Relaxed surfaces of TcAs3 (Pnma)

Miller indices refer to the conventional cell with roughly a = 16.4 Å, b = 3.3 Å, c = 5.6 Å. A slab's termination, or an adsorbate's site, needn't be the most stable one. Unless it was free, the lattice is the bulk crystal's, which may come from another functional.

A (100) slab (24 As and 8 Tc atoms), relaxed in r2SCAN:
32
Lattice="6.3723 0 0 2.9895 5.6275 0 0 0 30.3534" pbc="T T F"
As 6.786 1.187 7.587
As 5.095 4.001 7.587
As 2.823 2.635 8.713
As 7.504 5.449 8.713
Tc 2.025 0.24 9.345
Tc 6.706 3.054 9.345
As 6.062 0.752 10.403
As 4.371 3.566 10.403
As 2.963 0.804 11.713
As 7.644 3.618 11.713
Tc 5.273 0.277 12.671
Tc 3.581 3.091 12.671
As 5.933 2.59 13.212
As 4.242 5.403 13.212
As 2.685 2.552 14.92
As 7.366 5.366 14.92
As 2.081 0.274 15.456
As 6.762 3.088 15.456
As 5.206 0.237 17.163
As 3.514 3.051 17.163
Tc 5.867 2.549 17.704
Tc 4.175 5.363 17.704
As 1.804 2.023 18.663
As 6.485 4.836 18.663
As 5.077 2.075 19.973
As 3.385 4.888 19.973
Tc 2.742 2.586 21.031
Tc 7.423 5.4 21.031
As 1.944 0.192 21.663
As 6.625 3.005 21.663
As 4.353 1.64 22.789
As 2.662 4.453 22.789

A (011) slab (48 As and 16 Tc atoms), relaxed in r2SCAN:
64
Lattice="6.3723 0 0 0 16.4594 0 0 0 24.4358" pbc="T T F"
As 5.033 0.355 7.478
As 1.846 7.875 7.478
As 0.848 11.711 7.539
As 4.034 12.978 7.539
As 1.713 2.036 7.583
As 4.899 6.194 7.583
As 5.863 8.435 8.046
Tc 4.954 10.832 8.005
Tc 1.767 13.857 8.005
As 2.677 16.254 8.046
As 2.649 10.094 8.181
As 5.835 14.595 8.181
Tc 5.809 2.427 8.464
Tc 2.623 5.803 8.464
As 3.507 3.412 8.678
As 0.321 4.818 8.678
As 5.578 11.686 10.141
As 2.392 13.003 10.141
As 3.277 0.299 10.397
As 0.09 7.931 10.397
As 0.13 1.929 10.602
As 3.316 6.301 10.602
Tc 3.258 10.708 10.612
Tc 0.072 13.982 10.612
Tc 4.133 2.495 11.069
Tc 0.946 5.735 11.069
As 4.203 8.527 11.078
As 0.943 10.14 11.088
As 4.129 14.549 11.088
As 1.017 16.162 11.078
As 1.869 3.442 11.574
As 5.055 4.788 11.574
As 3.914 11.671 12.861
As 0.728 13.018 12.861
As 4.84 1.911 13.348
As 1.654 6.319 13.348
As 1.58 0.297 13.358
As 4.766 7.933 13.358
Tc 1.65 10.725 13.367
Tc 4.836 13.964 13.367
Tc 2.525 2.478 13.824
Tc 5.711 5.752 13.824
As 5.652 10.158 13.834
As 2.466 14.531 13.834
As 2.506 8.528 14.039
As 5.692 16.161 14.039
As 0.205 3.457 14.295
As 3.391 4.773 14.295
As 2.276 11.642 15.758
As 5.462 13.048 15.758
Tc 6.345 10.656 15.972
Tc 3.159 14.033 15.972
As 3.134 1.864 16.255
As 6.32 6.365 16.255
As 6.292 0.205 16.39
Tc 0.829 2.602 16.431
Tc 4.015 5.628 16.431
As 3.105 8.024 16.39
As 4.934 3.481 16.897
As 1.748 4.748 16.897
As 4.069 10.266 16.852
As 0.883 14.424 16.852
As 0.75 8.584 16.958
As 3.936 16.105 16.958

A (201) slab (72 As and 24 Tc atoms), relaxed in r2SCAN:
96
Lattice="6.5659 0 0 0 19.7541 0 0 0 27.4041" pbc="T T F"
As 0.809 0.063 7.471
As 4.119 0.063 7.47
As 1.225 6.394 7.469
As 3.704 6.395 7.472
As 0.876 8.786 7.634
As 4.051 8.784 7.646
As 2.462 12.928 7.632
As 5.748 12.918 7.626
Tc 5.749 10.344 8.447
Tc 2.461 10.446 8.454
As 0.82 16.749 8.479
As 4.107 16.751 8.47
As 2.465 3.183 8.863
As 5.747 3.225 8.934
Tc 0.814 14.26 9.02
Tc 4.114 14.258 9.014
Tc 2.465 0.763 9.164
Tc 5.746 0.777 9.201
Tc 0.883 4.915 9.59
Tc 4.045 4.917 9.592
As 0.804 11.873 9.645
As 4.123 11.87 9.643
As 2.466 18.009 9.676
As 5.745 18.019 9.68
As 2.461 8.9 10.428
As 5.75 8.854 10.43
As 5.749 6.345 10.736
As 2.461 6.379 10.787
As 2.468 14.487 10.923
As 5.743 14.5 10.933
As 0.831 1.245 11.009
As 4.097 1.245 11.012
As 0.835 3.631 11.771
As 4.092 3.633 11.771
As 2.469 16.816 11.805
As 5.742 16.825 11.806
As 0.813 11.697 12.058
As 4.115 11.69 12.057
As 0.821 9.265 12.165
As 4.107 9.258 12.159
Tc 2.473 13.179 13.069
Tc 5.738 13.195 13.082
As 0.825 19.726 13.11
As 4.102 19.728 13.121
As 2.462 6.249 13.283
As 5.748 6.249 13.257
Tc 0.823 17.295 13.585
Tc 4.104 17.294 13.602
Tc 2.462 3.84 13.714
Tc 5.748 3.841 13.697
As 0.824 14.886 14.016
As 4.104 14.886 14.042
As 2.46 1.409 14.189
As 5.75 1.408 14.178
Tc 4.114 7.94 14.217
Tc 0.813 7.956 14.23
As 2.465 11.87 15.134
As 5.745 11.877 15.14
As 2.472 9.438 15.241
As 5.737 9.445 15.242
As 0.817 4.319 15.494
As 4.11 4.311 15.493
As 2.45 17.504 15.528
As 5.759 17.502 15.528
As 2.455 0.136 16.29
As 5.755 0.136 16.287
As 0.818 6.649 16.376
As 4.109 6.635 16.366
As 0.824 14.756 16.512
As 4.103 14.79 16.563
As 0.824 12.235 16.871
As 4.102 12.281 16.869
As 0.82 3.126 17.623
As 4.107 3.116 17.62
As 2.481 9.262 17.654
As 5.728 9.265 17.656
Tc 2.402 16.221 17.71
Tc 5.807 16.218 17.707
Tc 0.821 0.618 18.135
Tc 4.106 0.605 18.098
Tc 2.472 6.875 18.279
Tc 5.738 6.877 18.285
As 4.104 17.91 18.365
As 0.821 17.953 18.436
As 2.465 4.386 18.82
As 5.744 4.384 18.829
Tc 0.825 10.689 18.845
Tc 4.103 10.791 18.852
As 0.823 8.207 19.667
As 4.104 8.217 19.673
As 2.41 12.35 19.665
As 5.8 12.351 19.653
As 2.477 1.318 19.828
As 5.732 1.318 19.829
As 2.061 14.742 19.83
As 6.148 14.74 19.827

A (301) slab (36 As and 12 Tc atoms), relaxed in r2SCAN with the first 16 atoms held:
48
Lattice="3.283 0 0 0 23.2242 0 0 0 26.8371" pbc="T T F"
As 2.462 16.776 11.876
As 2.462 5.367 12.079
As 2.462 19.232 12.236
As 2.462 11.156 12.627
Tc 0.821 7.231 12.664
Tc 2.462 3.065 12.957
As 0.821 22.381 13.012
As 0.821 14.248 13.344
As 2.462 8.871 13.493
As 2.462 0.737 13.825
Tc 0.821 20.053 13.88
As 0.821 11.962 14.21
Tc 2.462 15.887 14.173
As 0.821 3.887 14.601
As 0.821 17.752 14.758
As 0.821 6.342 14.961
As 0.821 21.402 7.455
As 2.462 1.522 8.364
As 2.462 7.35 8.726
Tc 0.821 3.281 8.876
As 2.462 14.589 8.926
As 0.821 18.505 8.992
Tc 2.462 22.371 9.022
As 0.821 10.525 9.289
As 2.462 5.047 9.583
As 2.462 19.979 9.929
Tc 0.821 16.146 10.014
As 0.821 8.157 10.313
Tc 2.462 12.114 10.354
As 0.821 23.221 10.729
As 0.821 13.862 11
As 0.821 2.481 11.114
As 2.462 20.637 15.723
As 2.462 9.256 15.837
As 2.462 23.121 16.109
Tc 0.821 11.004 16.483
As 2.462 14.961 16.524
Tc 2.462 6.972 16.823
As 0.821 3.139 16.908
As 0.821 18.071 17.254
As 2.462 12.593 17.548
Tc 0.821 0.747 17.816
As 2.462 4.613 17.845
As 0.821 8.529 17.911
Tc 2.462 19.837 17.961
As 0.821 15.768 18.111
As 0.821 21.596 18.473
As 2.462 1.717 19.382
